Relaxed structures: Imm2 Cu2GeTe3(010) on Im-3m W(110)

4 cells of Cu2GeTe3(010) on 14 of W(110), with [201] along [3-35]; the film is strained by +2.4% and −4.2% in the plane and +1.3% along its normal. The learned potential PET-MAD placed the film on the substrate, for up to three pairs of terminations. DFT then relaxed up to 6 Å on each side of the interface, with the rest of the substrate held and the rest of the film rigid, and the same atoms of each slab alone.

The interface (16 Cu, 8 Ge, 24 Te and 84 W atoms), relaxed in r2SCAN+rVV10:
132
Lattice="-0.9119 10.3168 0 -9.1188 -5.1584 0 0 0 38.4" pbc="T T F"
W -8.206 -3.866 7.083
W -9.118 -1.287 7.083
W -6.382 -1.287 7.083
W -3.647 -1.287 7.083
W -7.294 1.292 7.083
W -4.559 1.292 7.083
W -1.823 1.292 7.083
W -8.206 3.872 7.083
W -5.47 3.871 7.083
W -2.735 3.872 7.083
W -6.382 6.451 7.083
W -3.647 6.451 7.083
W -0.911 6.451 7.083
W -1.823 9.03 7.083
W -9.118 -5.157 9.234
W -7.294 -2.578 9.234
W -4.558 -2.578 9.234
W -8.206 0.001 9.234
W -5.47 0.001 9.234
W -2.734 0.001 9.234
W -9.118 2.581 9.234
W -6.382 2.581 9.234
W -3.646 2.581 9.234
W -0.911 2.58 9.234
W -7.294 5.16 9.234
W -4.558 5.16 9.234
W -1.822 5.16 9.234
W -2.734 7.739 9.234
W -8.207 -3.869 11.462
W -9.119 -1.29 11.462
W -6.383 -1.29 11.462
W -3.647 -1.29 11.462
W -7.295 1.29 11.462
W -4.559 1.29 11.462
W -1.824 1.29 11.462
W -8.207 3.869 11.462
W -5.471 3.869 11.462
W -2.736 3.869 11.462
W -6.383 6.448 11.462
W -3.647 6.448 11.462
W -0.912 6.448 11.462
W -1.824 9.027 11.462
W -7.296 -2.576 13.692
W -8.21 0.001 13.704
W -5.471 -0.003 13.698
W -2.734 -0.004 13.698
W -9.117 2.573 13.702
W -6.387 2.58 13.693
W -3.647 2.576 13.694
W -0.913 2.58 13.691
W -7.291 5.153 13.692
W -4.554 5.159 13.694
W -1.824 5.159 13.703
W -5.467 7.736 13.702
W -2.735 7.738 13.703
W -0.912 10.314 13.692
W -8.21 -3.876 15.892
W -9.12 -1.286 15.948
W -6.385 -1.283 15.915
W -4.568 1.292 15.896
W -1.819 1.275 15.944
W -8.199 3.876 15.918
W -5.477 3.863 15.934
W -2.737 3.854 15.911
W -0.913 6.441 15.948
W -6.364 6.473 15.913
W -1.813 9.007 15.936
W -3.635 -1.29 15.966
W -7.303 1.294 15.963
W -3.651 6.435 15.961
W -7.315 -2.586 18.062
W -2.712 -0.036 18.146
W -5.445 0.051 18.084
W -3.672 2.56 18.081
W -1.838 5.122 18.134
W -7.277 5.199 18.081
W -4.58 5.157 18.148
W -0.924 10.308 18.115
W -8.197 -0.008 18.192
W -0.884 2.514 18.162
W -9.123 2.566 18.157
W -6.375 2.603 18.152
W -5.465 7.734 18.184
W -2.771 7.725 18.185
Cu -8.303 -3.797 20.173
Te -6.259 -1.335 20.236
Cu -4.777 1.485 20.204
Cu -4.131 6.717 20.248
Cu -1.759 9.038 20.196
Te -2.415 3.242 20.335
Te -8.028 4.079 20.385
Te -0.843 6.301 20.35
Ge -8.269 -0.089 22.434
Ge -4.676 8.106 22.362
Ge -1.802 1.342 22.525
Te -8.396 -2.95 22.642
Te -5.757 1.55 22.578
Ge -6.26 4.172 22.62
Te -3.913 5.497 22.643
Te -2.167 9.029 22.749
Te -9.588 0.692 24.662
Cu -6.932 -3.226 24.763
Te -4.821 -1.825 24.778
Cu -4.803 0.702 24.813
Cu -9.821 3.218 24.782
Te -7.678 4.566 24.798
Cu -2.691 4.647 24.793
Te -2.708 2.121 24.866
Te -8.284 -2.452 26.785
Cu -8.392 0.083 26.83
Te -6.232 1.417 26.785
Cu -1.325 1.373 26.83
Cu -6.341 3.952 26.83
Te -4.18 5.285 26.785
Cu -4.289 7.821 26.83
Te -2.128 9.154 26.785
Ge -7.054 -3.077 29.008
Te -4.631 -1.873 28.951
Ge -5.002 0.792 29.008
Te -2.579 1.996 28.951
Te -7.594 4.575 28.951
Ge -2.95 4.661 29.008
Te -0.527 5.865 28.951
Ge -0.898 8.53 29.008
Cu -8.011 -0.113 30.653
Cu -0.944 1.177 30.653
Cu -5.959 3.756 30.653
Cu -3.908 7.625 30.653
Te -8.103 -2.542 31.296
Te -6.052 1.327 31.296
Te -4 5.196 31.296
Te -1.948 9.065 31.296

The strained slab of Imm2 Cu2GeTe3(010) alone (16 Cu, 8 Ge and 24 Te atoms), relaxed in r2SCAN+rVV10:
48
Lattice="-0.9119 10.3168 0 -9.1188 -5.1584 0 0 0 25.6" pbc="T T F"
Te -4.539 -1.895 7.327
Te -9.554 0.684 7.327
Te -2.487 1.973 7.327
Te -7.502 4.553 7.327
Cu -6.491 -3.338 7.955
Cu -4.439 0.53 7.955
Cu -9.455 3.11 7.955
Cu -2.388 4.399 7.955
Ge -8.468 0.132 9.592
Ge -1.401 1.422 9.592
Ge -6.416 4.001 9.592
Ge -4.364 7.87 9.592
Te -8.104 -2.529 9.666
Te -6.052 1.34 9.666
Te -4 5.209 9.666
Te -1.948 9.078 9.666
Cu -6.848 -3.156 11.781
Te -4.697 -1.816 11.809
Cu -4.796 0.713 11.781
Te -2.646 2.053 11.809
Cu -9.811 3.292 11.781
Te -7.661 4.632 11.809
Cu -2.744 4.582 11.781
Te -0.594 5.921 11.809
Te -8.236 -2.462 13.804
Cu -8.345 0.073 13.849
Te -6.184 1.407 13.804
Cu -1.278 1.363 13.849
Cu -6.293 3.942 13.849
Te -4.133 5.275 13.804
Cu -4.241 7.811 13.849
Te -2.081 9.144 13.804
Ge -7.006 -3.087 16.027
Te -4.583 -1.883 15.97
Te -9.598 0.697 15.97
Ge -4.954 0.782 16.027
Te -2.531 1.986 15.97
Te -7.546 4.565 15.97
Ge -2.902 4.651 16.027
Ge -0.851 8.52 16.027
Cu -7.963 -0.122 17.671
Cu -0.896 1.167 17.671
Cu -5.912 3.746 17.671
Cu -3.86 7.615 17.671
Te -8.056 -2.552 18.314
Te -6.004 1.317 18.314
Te -3.952 5.186 18.314
Te -1.9 9.055 18.314
